Relaxed structures: amorphous In37Ga29Sn19Zn15 oxide

A learned potential made each cell by melting and quenching, and DFT then relaxed it at 0 K.

A cell of the glass, with its volume free (Ga11In15O61Sn8Zn6), relaxed in r2SCAN+rVV10:
101
Lattice="10.8383 0 0 0 10.8383 0 0 0 10.8383" pbc="T T T"
O 6.438 5.951 0.036
Sn 3.177 2.904 0.098
O 7.497 3.07 0.135
O 3.02 0.933 0.294
O 5.884 10.472 0.34
Sn 3.431 7.382 0.402
O 9.988 7.544 0.422
Zn 10.354 5.54 0.493
O 1.933 8.712 0.518
Sn 5.94 4.193 0.691
O 0.265 0.614 0.888
In 6.56 8.363 0.922
O 4.74 2.538 1.409
O 3.927 5.778 1.526
Ga 9.559 10.386 1.546
O 1.864 3.274 1.564
Ga 0.528 8.018 1.597
In 4.319 0.102 1.741
O 8.391 1.017 1.824
O 0.956 6.237 1.844
O 9.361 4.812 2.039
O 4.294 8.83 2.084
Sn 1.148 1.587 2.354
In 8.658 2.991 2.368
O 7.734 9.455 2.412
O 6.412 4.026 2.641
Zn 2.264 4.95 2.591
O 6.516 7.089 2.579
O 10.741 9.46 2.622
O 2.634 0.552 3.152
Ga 5.119 2.701 3.303
O 5.494 0.734 3.382
O 10.522 2.318 3.436
In 5.178 5.733 3.352
O 9.32 7.339 3.644
O 3.793 4.089 3.653
In 10.247 5.557 3.743
Ga 7.64 8.051 3.709
In 7.583 0.274 3.847
O 7.819 2.288 4.146
O 1.839 8.094 4.122
In 3.879 8.701 4.091
O 1.343 5.032 4.38
In 10.569 8.752 4.669
O 4.032 6.763 4.984
O 8.489 9.446 4.961
Zn 2.033 0.337 5.063
O 6.344 5.432 5.076
O 6.1 8.353 5.054
O 5.147 2.628 5.209
O 9.189 4.501 5.331
Zn 5.066 0.747 5.458
O 1.714 2.172 5.484
In 7.165 3.649 5.536
In 10.565 2.817 5.578
Sn 1.955 6.652 5.571
O 3.731 10.212 5.63
In 3.175 3.607 5.674
O 0.625 10.187 5.831
O 10.796 6.929 5.854
O 6.814 0.288 6.132
Ga 5.641 6.713 6.16
O 9.374 1.314 6.401
Sn 7.259 9.19 6.629
O 2.416 5.228 6.87
In 9.624 5.68 7.146
O 7.391 7.181 7.086
O 2.445 7.985 7.075
Ga 3.622 9.323 7.306
Ga 7.824 1.279 7.485
O 7.06 2.976 7.458
O 10.643 3.833 7.466
In 10.582 0.059 7.553
O 3.901 3.33 7.596
O 5.478 9.09 7.722
O 5.067 6.028 7.854
O 8.724 9.755 7.909
Zn 5.365 2.505 8.335
Ga 3.411 4.982 8.469
O 8.112 5.122 8.628
O 10.329 6.924 8.641
Zn 1.349 7.509 8.63
O 0.891 1.313 8.798
O 6.192 0.788 8.852
O 3.389 10.231 8.89
Ga 0.547 3.123 8.981
Sn 6.667 6.494 8.969
O 0.424 9.374 8.975
O 8.789 1.707 9.079
Ga 5.194 10.014 9.425
Ga 8.586 3.539 9.452
Sn 9.454 8.517 9.545
O 2.136 3.857 9.571
O 2.74 6.464 9.582
O 7.5 8.09 9.812
O 4.733 3.819 9.961
O 10.225 3.915 10.245
In 1.596 10.627 10.151
O 4.971 8.196 10.291
In 7.548 0.875 10.607
O 8.926 10.095 10.699

A cell of the glass, with its volume free (Ga12In14O59Sn7Zn6), relaxed in r2SCAN+rVV10:
98
Lattice="10.8077 0 0 0 10.8077 0 0 0 10.8077" pbc="T T T"
O 4.726 3.404 0.106
O 9.231 10.591 0.134
Ga 5.13 7.802 0.221
In 2.354 10.105 0.35
Sn 10.347 9.019 0.796
O 2.289 5.2 0.901
O 10.354 4.636 1.018
Sn 4.411 1.652 1.129
In 7.667 0.364 1.265
Ga 6.932 3.509 1.44
O 0.506 7.27 1.41
Sn 1.174 3.55 1.638
O 8.566 2.505 1.667
O 0.868 10.232 1.739
O 5.262 7.572 2.019
O 3.577 10.805 2.02
O 2.95 2.558 2.284
O 5.907 2.215 2.363
O 9.291 8.764 2.484
O 6.771 4.907 2.604
O 6.403 10.259 2.557
O 0.446 2.059 2.842
In 2.119 6.481 2.77
Zn 9.75 6.902 2.902
In 1.865 0.511 3.234
In 4.64 9.328 3.185
O 8.667 0.544 3.329
O 2.729 8.398 3.341
O 1.442 4.517 3.455
Sn 9.484 2.388 3.562
Sn 5.681 6.383 3.622
O 3.904 5.499 3.674
O 9.635 4.503 3.885
O 7.886 6.73 3.942
Ga 9.639 9.887 3.929
In 6.564 0.976 4.078
In 3.133 3.577 4.215
Ga 7.815 4.747 4.199
O 0.395 6.865 4.25
O 4.76 0.092 4.603
O 7.753 2.849 4.609
O 0.592 10.188 4.557
O 5.286 8.009 4.789
Zn 1.454 8.446 4.865
O 2.329 1.416 5.173
O 6.39 5.29 5.345
Ga 10.694 5.351 5.288
O 8.763 9.176 5.329
O 10.015 1.458 5.451
O 4.627 2.906 5.481
Ga 8.179 7.472 5.649
Ga 0.825 0.816 6.154
O 7.115 0.866 6.185
In 4.176 0.952 6.341
O 1.411 4.842 6.349
O 9.425 6.337 6.379
Ga 4.357 8.274 6.379
O 9.827 3.82 6.536
Ga 5.725 3.986 6.45
O 2.444 7.972 6.455
Sn 8.575 2.198 6.667
Zn 7.559 9.934 6.684
O 7.075 8.037 7.075
O 4.44 9.837 7.326
O 7.263 3.496 7.432
O 4.531 6.773 7.426
O 0.606 10.291 7.386
In 2.605 6.004 7.603
O 1.196 2.06 7.694
Ga 0.537 3.772 7.677
Zn 8.741 5.089 7.765
O 5.018 4.352 8.135
Zn 1.343 8.701 8.099
O 4.965 1.438 8.18
O 8.598 9.812 8.323
O 9.172 1.886 8.633
Ga 5.699 6.009 8.595
O 7.49 6.107 8.888
O 1.429 7.003 8.95
In 10.195 0.125 9.015
O 2.437 4.29 9.017
O 10.296 4.636 9.009
Sn 8.011 8.061 8.988
In 6.063 2.784 9.247
In 5.034 10.416 9.281
Zn 2.185 2.272 9.37
O 0.743 9.56 9.938
O 6.4 8.702 9.986
O 4.778 6.17 10.223
O 3.279 0.982 10.303
O 9.459 7.626 10.309
Ga 3.559 4.767 10.444
In 0.296 6.089 10.436
O 3.875 8.994 10.402
In 9.531 3.173 10.467
O 7.451 3.678 10.476
O 6.04 0.924 10.713
O 0.752 2.42 10.764

A cell of the glass, with its volume free (Ga11In15O61Sn8Zn6), relaxed in r2SCAN+rVV10:
101
Lattice="10.8013 0 0 0 10.8013 0 0 0 10.8013" pbc="T T T"
O 10.527 9.664 0.225
O 6.942 1.273 0.253
O 1.409 4.994 0.336
In 5.317 2.629 0.367
O 5.202 9.591 0.387
O 2.318 10.176 0.465
O 3.688 3.775 1.022
O 3.775 6.529 1.02
O 9.546 6.567 1.044
In 9.018 8.569 1.091
O 1.058 2.176 1.188
In 7.779 5.396 1.151
Sn 0.65 0.225 1.328
O 6.768 7.239 1.33
Zn 9.881 2.738 1.469
In 3.317 8.532 1.531
Ga 6.198 0.146 1.584
O 4.671 1.179 1.801
O 6.14 4.197 1.755
Zn 1.143 5.787 2.048
O 1.381 7.779 2.029
O 7.461 9.628 2.044
O 9.833 0.945 2.381
Sn 4.397 5.11 2.367
O 8.75 4.004 2.479
O 4.508 9.411 2.954
O 9.713 9.059 3.115
O 1.463 0.082 3.172
O 7.013 1.012 3.173
In 6.206 8.185 3.229
In 3.566 0.512 3.408
In 7.088 2.995 3.439
O 2.648 5.131 3.409
Ga 8.413 10.558 3.502
O 0.131 5.999 3.68
O 4.935 6.577 3.67
Sn 0.425 8.023 3.846
O 3.279 2.453 4.12
O 0.338 2.976 4.193
Ga 0.226 1.082 4.282
In 9.529 4.723 4.369
Ga 2.014 3.675 4.515
O 5.58 3.988 4.464
O 2.312 8.374 4.502
O 7.718 6.209 4.573
O 7.232 9.345 4.677
O 9.346 0.53 4.97
In 3.169 6.504 5.087
O 8.299 3.335 5.208
O 4.124 0.127 5.412
Zn 4.766 2.35 5.428
Ga 6.26 5.402 5.504
Zn 8.359 7.893 5.451
O 10.282 7.739 5.642
O 1.2 0.031 5.759
O 1.965 4.858 6.015
O 6.461 1.421 6.107
Sn 2.821 9.552 6.164
Sn 8.435 1.704 6.412
O 4.676 5.903 6.359
In 6.1 10.134 6.435
O 4.594 8.701 6.636
O 10.473 2.046 6.875
O 3.743 2.814 6.981
O 2.246 7.598 6.961
O 7.152 5.257 7.206
O 7.478 8.358 7.165
In 0.308 6.828 7.345
Sn 0.593 0.404 7.631
Ga 2.802 4.228 7.58
O 8.296 0.08 7.75
O 10.323 4.943 7.987
In 4.216 7.196 8.017
O 10.669 9.39 8.078
O 2.402 10.318 8.139
Zn 4.805 1.943 8.233
O 8.343 2.694 8.244
Ga 7.507 6.744 8.273
Ga 8.811 9.138 8.334
O 5.49 0.125 8.466
Ga 7.2 4.069 8.65
O 9.286 7.272 8.599
Sn 10.353 3.036 8.695
O 1.605 3.403 8.802
O 3.411 5.428 8.862
O 5.943 7.222 9.181
O 5.694 3.337 9.253
Zn 7.292 0.519 9.372
O 0.206 1.206 9.41
O 0.972 6.94 9.493
In 1.223 8.981 9.698
O 7.839 5.366 9.827
O 3.245 8.171 9.81
In 3.889 10.461 9.771
O 3.604 1.76 9.987
In 10.125 5.724 10.023
O 7.896 9.203 10.048
Ga 2.615 6.269 10.306
O 9.841 3.648 10.551
Ga 6.326 8.269 10.607
Sn 2.201 3.087 10.687

A cell of the glass, with its volume free (Ga12In14O59Sn7Zn6), relaxed in r2SCAN+rVV10:
98
Lattice="10.7745 0 0 0 10.7745 0 0 0 10.7745" pbc="T T T"
Ga 7.202 2.995 0.127
Zn 10.502 8.337 0.693
Sn 4.135 10.323 0.885
O 5.723 3.849 1.009
O 8.659 8.963 0.987
Ga 0.781 0.748 1.134
In 3.847 2.934 1.139
In 9.276 5.011 1.143
O 6.01 9.541 1.086
O 2.696 4.802 1.308
O 0.823 9.743 1.479
In 7.124 7.68 1.59
O 5.016 1.229 1.672
O 8.358 3.216 1.72
O 2.294 1.653 1.86
O 5.097 6.78 1.86
O 10.188 6.774 1.931
O 7.699 5.847 2.334
O 3.407 9.389 2.444
O 10.624 1.468 2.621
In 5.895 4.855 2.837
Ga 8.895 2.036 2.993
O 0.705 4.074 3.042
Ga 4.05 7.763 2.987
O 7.599 0.705 3.085
Ga 2.293 5.099 3.108
Zn 1.446 9.115 3.121
Ga 5.914 1.342 3.282
Ga 1.385 2.325 3.341
O 2.447 6.939 3.402
O 3.86 4.095 3.484
Ga 9.389 7.159 3.591
O 7.804 8.233 3.738
O 6.11 3.06 4.109
O 0.036 8.161 4.343
Zn 8.078 10.112 4.324
O 4.582 0.875 4.525
O 8.963 2.956 4.64
O 4.761 8.143 4.633
In 10.457 4.494 4.818
O 9.765 0.135 4.866
O 6.092 5.851 4.864
O 9.013 5.884 4.868
O 2.203 2.446 4.984
O 2.045 9.526 4.991
Sn 4.251 2.832 5.149
Ga 6.598 7.738 5.139
Zn 7.56 4.49 5.269
O 1.593 5.249 5.304
In 1.887 7.266 5.492
O 6.509 9.67 5.632
In 4.059 9.925 5.597
Sn 0.128 9.635 5.874
In 9.691 1.708 6.334
O 3.806 4.393 6.49
O 0.014 3.48 6.615
In 4.907 6.172 6.689
O 9.152 8.783 6.679
Ga 1.857 3.945 6.76
O 7.784 0.912 6.861
O 5.364 2.348 6.855
O 3.39 7.5 6.951
O 6.645 7.45 7.072
O 0.798 8.138 7.122
O 7.484 4.277 7.181
O 0.299 0.341 7.287
Sn 7.527 9.737 7.367
O 2.722 2.474 7.635
O 3.171 10.177 7.564
Ga 7.184 2.48 7.727
O 1.301 4.933 8.298
Ga 10.003 8.073 8.315
O 9.094 2.466 8.351
Sn 4.473 3.377 8.375
O 9.314 6.378 8.451
In 1.896 0.877 8.586
In 9.964 4.362 8.603
O 5.165 5.366 8.681
In 7.3 5.91 8.694
In 2.332 8.208 8.695
O 6.336 10.137 8.914
Zn 4.531 10.379 8.856
O 8.86 9.746 9.04
O 6.136 2.587 9.303
Zn 9.547 0.936 9.415
O 0.46 8.315 9.688
O 3.294 3.489 9.972
O 2.791 6.597 9.968
O 0.523 1.114 10.145
O 8.131 4.496 10.127
O 3.918 8.872 10.131
O 3.502 0.729 10.15
Sn 1.88 4.895 10.243
O 6.732 7.252 10.262
In 4.738 6.846 10.447
O 0.021 4.402 10.616
Sn 7.5 10.083 10.607
O 8.033 1.202 10.743

A cell of the glass, with its volume free (Ga11In15O61Sn8Zn6), relaxed in r2SCAN+rVV10:
101
Lattice="10.912 0 0 0 10.912 0 0 0 10.912" pbc="T T T"
O 8.545 6.793 0.045
Zn 4.933 6.914 0.067
O 3.343 7.903 0.278
O 8.65 3.909 0.363
O 5.802 8.774 0.52
O 3.372 3.139 0.611
O 10.206 0.615 0.926
O 5.867 5.484 0.898
Sn 1.329 0.261 1.085
In 4.767 1.704 1.129
Sn 9.453 5.482 1.41
O 3.422 10.904 1.389
O 2.067 5.646 1.453
Sn 1.665 3.708 1.564
Sn 6.874 10.004 1.659
O 6.643 1.069 1.804
O 1.527 9.361 1.91
Ga 10.17 2.098 2.095
O 10.598 3.935 2.177
O 1.174 1.812 2.312
O 9.815 7.049 2.625
Ga 6.217 5.598 2.676
O 8.427 9.619 2.77
O 8.032 5.047 2.923
Sn 3.337 9.715 3.038
O 4.36 1.983 3.177
Zn 2.783 6.188 3.241
In 0.215 8.509 3.239
O 6.676 7.311 3.302
O 5.402 9.909 3.287
O 9.024 1.742 3.451
O 3.825 7.851 3.493
O 2.316 4.055 3.552
O 4.656 5.273 3.556
Zn 6.118 1.392 3.717
O 10.858 10.473 3.897
Ga 4.168 3.579 4.04
O 1.2 7.021 4.201
In 8.498 7.119 4.249
Ga 5.462 8.245 4.293
Sn 8.908 10.758 4.341
In 8.467 3.546 4.398
O 6.399 3.269 4.513
O 2.467 10.01 4.758
O 7.125 0.424 5.003
Ga 1.273 3.648 5.065
O 10.381 4.018 5.054
O 1.782 1.891 5.337
O 8.924 8.892 5.299
Sn 0.947 0.069 5.657
O 4.134 3.401 5.899
O 8.207 5.906 5.882
O 9.842 0.498 6.15
O 5.906 8.288 6.088
In 1.28 7.083 6.238
O 1.73 4.886 6.345
Ga 6.232 3.424 6.392
O 4.476 10.692 6.362
Ga 6.247 0.097 6.567
O 8.18 3.15 6.57
O 3.292 7.139 6.657
O 0.564 9.14 6.703
In 3.486 1.583 6.799
In 9.749 4.683 6.924
Zn 4.048 8.867 6.887
In 3.615 5.155 7.199
O 5.767 1.852 7.322
O 5.745 4.979 7.282
In 6.84 6.781 7.283
In 9.248 9.526 7.284
Zn 9.25 1.762 7.519
O 1.648 0.636 7.562
O 10.736 6.402 7.563
O 7.457 10.676 7.884
O 10.733 2.966 8.242
O 8.448 7.923 8.378
O 3.019 2.738 8.559
O 3.313 9.231 8.636
In 1.297 9.679 8.688
O 8.818 4.965 8.836
O 10.229 10.443 8.911
Ga 1.344 2.001 9.023
In 6.61 1.431 9.22
O 6.195 6.805 9.341
Sn 9.87 6.786 9.341
O 3.35 5.395 9.372
O 8.649 1.836 9.492
O 0.555 7.981 9.784
Ga 9.977 3.629 9.921
Ga 3.948 3.713 9.854
O 5.767 3.303 9.952
O 1.775 0.372 10.107
Zn 7.343 8.284 10.112
In 7.077 4.965 10.16
Ga 9.265 0.229 10.277
O 5.075 0.609 10.258
In 1.934 6.569 10.514
In 4.083 9.717 10.451
O 10.842 5.45 10.605
O 0.7 2.875 10.683
O 7.897 10.069 10.777

A cell of the glass, with its volume free (Ga11In15O59Sn7Zn6), relaxed in r2SCAN+rVV10:
98
Lattice="10.7583 0 0 0 10.7583 0 0 0 10.7583" pbc="T T T"
O 0.083 4.662 0.016
O 8.374 2.481 0.147
O 3.142 8.983 0.194
O 7.954 5.171 0.274
O 5.738 10.208 0.435
O 2.908 5.991 0.543
Ga 3.889 10.692 0.649
In 0.047 0.739 0.904
In 7.304 0.857 0.992
O 5.597 2.178 0.955
Zn 1.704 4.633 1.194
O 5.531 4.897 1.206
In 9.365 4 1.369
Sn 6.881 6.49 1.468
Ga 3.181 7.554 1.45
O 0.872 8.049 1.503
O 4.999 7.636 2.033
O 9.134 0.424 2.128
O 2.898 3.328 2.096
Ga 4.795 3.495 2.105
O 7.48 8.419 2.081
Ga 5.805 9.316 2.08
O 0.056 2.611 2.167
O 1.481 0.409 2.384
Ga 10.446 6.931 2.449
O 8.931 5.903 2.46
O 4.163 10.415 2.507
O 0.865 5.51 2.798
O 6.675 0.047 3.022
O 8.332 3.247 3.097
O 2.702 7.672 3.312
Sn 1.722 2.341 3.443
In 1.424 9.33 3.373
Ga 9.416 1.795 3.526
O 6.504 6.036 3.471
In 8.439 9.598 3.565
O 5.454 2.925 3.731
Sn 5.05 1.009 3.842
O 10.221 8.315 3.753
Zn 4.951 7.182 3.949
Sn 7.79 4.821 4.227
Sn 2.062 5.848 4.358
O 3.142 1.365 4.478
O 0.106 2.135 4.696
O 3.978 5.689 4.734
O 9.019 0.457 4.827
O 1.928 3.892 4.873
O 9.172 5.835 5.286
O 7.997 8.584 5.333
O 1.258 10.109 5.285
Ga 9.682 7.645 5.534
O 5.223 0.064 5.568
O 0.936 6.897 5.578
O 4.75 8.135 5.642
O 7.676 3.591 5.823
Sn 10.674 0.652 6.04
In 3.154 0.069 6.17
Ga 4.321 6.512 6.471
In 6.32 9.23 6.496
O 6.005 5.702 6.672
In 2.552 3.446 6.828
In 9.241 4.584 6.937
O 1.562 1.515 7.014
O 4.333 2.387 7.109
In 6.005 3.624 7.127
O 2.766 5.646 7.145
O 10.275 8.02 7.248
Ga 1.021 6.822 7.471
O 9.703 0.135 7.674
O 9.949 2.914 7.882
O 2.531 9.882 7.854
O 0.058 5.342 8.121
O 7.407 8.244 8.076
O 5.358 10.058 8.287
O 4.55 7.205 8.353
O 8.036 5.233 8.484
Zn 4.969 1.18 8.643
Sn 6.463 6.46 8.6
O 6.702 2.279 8.665
In 9.321 9.116 8.758
In 8.754 1.587 8.949
O 2.272 3.713 8.947
Zn 3.701 8.843 8.924
In 1.664 0.649 8.982
O 5.297 4.72 9.064
O 1.852 7.375 9.071
Ga 0.44 3.669 9.184
In 3.3 5.598 9.3
Zn 6.557 9.273 9.686
Zn 9.423 5.9 9.751
O 3.47 1.006 10.009
O 0.263 1.892 9.956
O 8.172 10.55 9.969
O 0.465 10.033 10.124
O 9.852 7.679 10.17
In 6.519 3.666 10.428
O 6.472 7.362 10.418
Ga 0.877 8.237 10.412
